Relaxed structures: P63/mmc NiAs(10-10) on Pnma TiSi(110)

2 cells of NiAs(10-10) on 1 of TiSi(110), with [0001] along [001]; the film is strained by +3.6% and −0.2% in the plane and −1.5% along its normal. The learned potential PET-MAD placed the film on the substrate, for up to three pairs of terminations. DFT then relaxed up to 6 Å on each side of the interface, with the rest of the substrate held and the rest of the film rigid, and the same atoms of each slab alone.

The interface (16 As, 16 Ni, 16 Si and 16 Ti atoms), relaxed in r2SCAN+rVV10:
64
Lattice="4.9881 0 0 0 7.4433 0 0 0 38.4" pbc="T T F"
Ti 1.946 5.649 7.412
Si 4.44 4.837 7.483
Si 1.782 0.673 7.707
Ti 4.365 7.326 8.361
Ti 0.637 2.788 8.788
Si 3.182 2.088 8.958
Si 0.682 5.229 9.471
Ti 3.116 4.489 9.845
Ti 1.85 7.371 10.29
Si 4.242 6.614 10.753
Si 1.804 2.362 10.986
Ti 4.354 1.622 11.391
Ti 0.635 4.475 11.897
Si 3.214 3.738 12.294
Si 0.722 6.939 12.564
Ti 3.133 6.191 12.981
Ti 1.855 1.627 13.451
Si 4.27 0.868 13.884
Si 1.775 4.071 14.165
Ti 4.34 3.315 14.583
Ti 0.638 6.222 15
Si 3.235 5.463 15.416
Si 0.736 1.236 15.754
Ti 3.142 0.468 16.233
Ti 1.907 3.353 16.633
Si 4.361 2.601 17.103
Si 1.77 5.862 17.194
Ti 4.385 5.087 17.659
Ti 0.539 0.406 18.191
Si 3.084 7.056 18.8
Si 2.33 4.413 19.034
Ti 3.028 2.067 19.248
As 0.523 2.165 19.942
As 0.467 5.746 19.953
Ni 1.798 0.055 20.778
Ni 4.142 3.999 20.764
Ni 4.282 0.241 20.917
Ni 1.715 3.842 21.176
As 2.979 1.974 21.934
As 3.005 5.765 21.967
As 0.527 0.202 22.959
As 0.303 3.93 23.023
Ni 4.181 2.016 23.992
Ni 1.678 2.079 23.967
Ni 1.682 5.747 23.996
Ni 4.185 5.826 24.019
As 2.912 0.198 24.989
As 2.912 3.92 24.989
As 0.418 2.059 26.07
As 0.418 5.781 26.07
Ni 1.658 0.195 27.049
Ni 4.166 0.203 27.05
Ni 1.658 3.917 27.049
Ni 4.166 3.925 27.05
As 2.911 2.059 27.968
As 2.911 5.781 27.968
As 0.417 0.197 29.23
As 0.417 3.919 29.23
Ni 1.701 2.055 29.957
Ni 4.119 2.063 29.957
Ni 1.701 5.776 29.957
Ni 4.119 5.784 29.957
As 2.911 0.198 30.962
As 2.911 3.92 30.962

The strained slab of P63/mmc NiAs(10-10) alone (16 As and 16 Ni atoms), relaxed in r2SCAN+rVV10:
32
Lattice="4.9881 0 0 0 7.4433 0 0 0 24" pbc="T T F"
As 0.45 1.943 6.52
As 0.456 5.665 6.52
Ni 1.67 0.085 7.554
Ni 4.224 0.079 7.553
Ni 1.67 3.802 7.553
Ni 4.225 3.805 7.553
As 2.95 1.943 8.278
As 2.945 5.665 8.278
As 0.452 0.082 9.554
As 0.453 3.804 9.554
Ni 1.707 1.943 10.488
Ni 4.185 1.943 10.487
Ni 1.708 5.665 10.488
Ni 4.185 5.665 10.486
As 2.946 0.082 11.456
As 2.946 3.804 11.456
As 0.452 1.943 12.537
As 0.452 5.665 12.537
Ni 1.692 0.08 13.516
Ni 4.199 0.087 13.517
Ni 1.692 3.801 13.516
Ni 4.199 3.809 13.517
As 2.945 1.944 14.435
As 2.945 5.665 14.435
As 0.451 0.082 15.697
As 0.451 3.803 15.697
Ni 1.735 1.939 16.425
Ni 4.153 1.947 16.424
Ni 1.735 5.661 16.425
Ni 4.153 5.669 16.424
As 2.945 0.082 17.429
As 2.945 3.804 17.429

The interface (16 As, 16 Ni, 16 Si and 16 Ti atoms), relaxed in r2SCAN+rVV10:
64
Lattice="4.9881 0 0 0 7.4433 0 0 0 38.4" pbc="T T F"
Si 1.836 0.611 7.076
Ti 4.349 0.014 7.694
Ti 0.602 2.746 8.194
Si 3.133 2.145 8.277
Si 0.633 5.261 8.547
Ti 3.092 4.509 9.206
Ti 1.853 7.362 9.604
Si 4.268 6.593 10.024
Si 1.816 2.371 10.328
Ti 4.36 1.622 10.702
Ti 0.645 4.509 11.143
Si 3.232 3.751 11.61
Si 0.725 6.955 11.876
Ti 3.129 6.202 12.297
Ti 1.855 1.627 12.748
Si 4.266 0.879 13.166
Si 1.772 4.101 13.444
Ti 4.349 3.353 13.862
Ti 0.642 6.239 14.326
Si 3.217 5.481 14.743
Si 0.717 1.27 15.025
Ti 3.129 0.506 15.461
Ti 1.834 3.413 15.945
Si 4.26 2.639 16.318
Si 1.81 5.9 16.59
Ti 4.377 5.112 16.991
Ti 0.704 0.56 17.477
Si 3.329 7.192 18.008
Si 0.581 2.954 18.287
Ti 3.078 2.226 18.543
Ti 1.84 5.135 18.953
Si 4.285 4.618 19.489
As 1.785 0.045 19.903
As 1.928 3.192 20.676
Ni 3.067 1.31 21.439
Ni 0.548 4.941 21.414
Ni 3.081 5.107 21.493
Ni 0.57 1.434 21.63
As 4.386 6.946 22.327
As 4.23 3.171 22.455
As 1.899 1.353 23.537
As 1.768 5.133 23.477
Ni 0.568 3.211 24.464
Ni 3.056 3.26 24.526
Ni 3.085 6.931 24.453
Ni 0.569 6.982 24.482
As 4.31 1.377 25.467
As 4.31 5.098 25.467
As 1.816 3.237 26.548
As 1.816 6.959 26.548
Ni 0.576 1.381 27.528
Ni 3.056 1.374 27.527
Ni 0.576 5.103 27.528
Ni 3.056 5.095 27.527
As 4.309 3.238 28.446
As 4.309 6.959 28.446
As 1.815 1.376 29.708
As 1.815 5.097 29.708
Ni 0.529 3.241 30.435
Ni 3.099 3.233 30.435
Ni 0.529 6.963 30.435
Ni 3.099 6.955 30.435
As 4.309 1.376 31.439
As 4.309 5.098 31.439
